Relaxed structures from a DFT study of the aqueous oxidation of the Si-H bond of Si(SiH3)2F-H (a cluster model of silicon) by H2O2 with HF; 3 further explicit waters, its parts already together

They can include metastable forms and fragments. Learned potentials proposed many of the starting structures.

The reactants' complex (2 F, 16 H, 5 O and 3 Si atoms, singlet), relaxed in B3LYP-D4 in a continuum of water:
26
pbc="F F F"
F -0.782 -3.914 0.409
Si -0.909 -2.352 -0.155
Si 1.143 -1.347 0.403
Si -1.358 -2.544 -2.454
H -2.052 -1.823 0.625
O -1.325 0.108 -1.05
O -2.384 0.839 -0.412
F 0.287 2.105 -1.667
O -1.159 1.456 1.953
O 0.809 2.737 0.55
O 3.265 1.83 1.207
H 1.671 -0.545 -0.729
H 2.141 -2.401 0.734
H 0.995 -0.464 1.588
H -1.202 -3.96 -2.889
H -0.409 -1.717 -3.242
H -2.746 -2.117 -2.767
H -0.707 0.821 -1.362
H -2.008 1.029 0.486
H 0.548 2.401 -0.657
H -1.671 1.987 2.584
H -0.844 0.688 2.458
H 0.144 2.288 1.13
H 1.702 2.381 0.811
H 3.627 1.295 0.482
H 3.226 1.219 1.961

The products' complex (2 F, 16 H, 5 O and 3 Si atoms, singlet), relaxed in B3LYP-D4 in a continuum of water:
26
pbc="F F F"
F -0.653 1.707 0.16
Si -0.296 0.94 -1.263
Si -2.346 0.636 -2.374
Si 1.35 2.275 -2.294
H 1.224 -0.66 -0.544
O 0.28 -0.549 -0.89
O -0.127 -1.723 2.781
F 2.216 -1.867 2.49
O -1.158 -2.495 0.426
O 2.701 -0.872 0.044
O -0.736 0.898 2.897
H -3.229 -0.237 -1.557
H -2.103 -0.005 -3.692
H -3.009 1.948 -2.585
H 1.69 1.699 -3.62
H 2.572 2.306 -1.447
H 0.845 3.66 -2.479
H -0.696 -1.823 -0.128
H -0.375 -0.761 2.851
H 1.145 -1.801 2.627
H -2.102 -2.293 0.331
H -0.561 -2.046 1.941
H 3.159 -0.022 0.138
H 2.591 -1.213 0.964
H -0.756 1.226 1.979
H -1.625 1.072 3.244

An intermediate (2 F, 16 H, 5 O and 3 Si atoms, singlet), relaxed in B3LYP-D4 in a continuum of water:
26
pbc="F F F"
F 0.168 3.447 -0.409
Si 0.554 1.803 0.071
Si -1.689 1.126 -0.185
Si 1.321 2.542 2.171
H 1.506 1.607 -1.058
O 0.434 -0.566 1.612
O 1.137 -0.032 0.468
F -0.36 -3.703 -0.741
O -0.015 -0.361 -3.378
O 1.098 -1.635 -1.406
O -1.162 -2.723 1.273
H -2.516 1.568 0.975
H -1.881 -0.342 -0.326
H -2.288 1.765 -1.393
H 2.068 1.522 2.959
H 2.226 3.716 2.005
H 0.184 3.006 3.017
H -0.594 -1.916 1.393
H -0.751 -3.297 0.149
H 0.554 -2.443 -1.195
H -0.984 -0.426 -3.371
H 1.154 -0.744 2.243
H 0.644 -1.15 -2.177
H 1.09 -0.965 -0.552
H 0.17 0.59 -3.304
H -2.068 -2.39 1.157
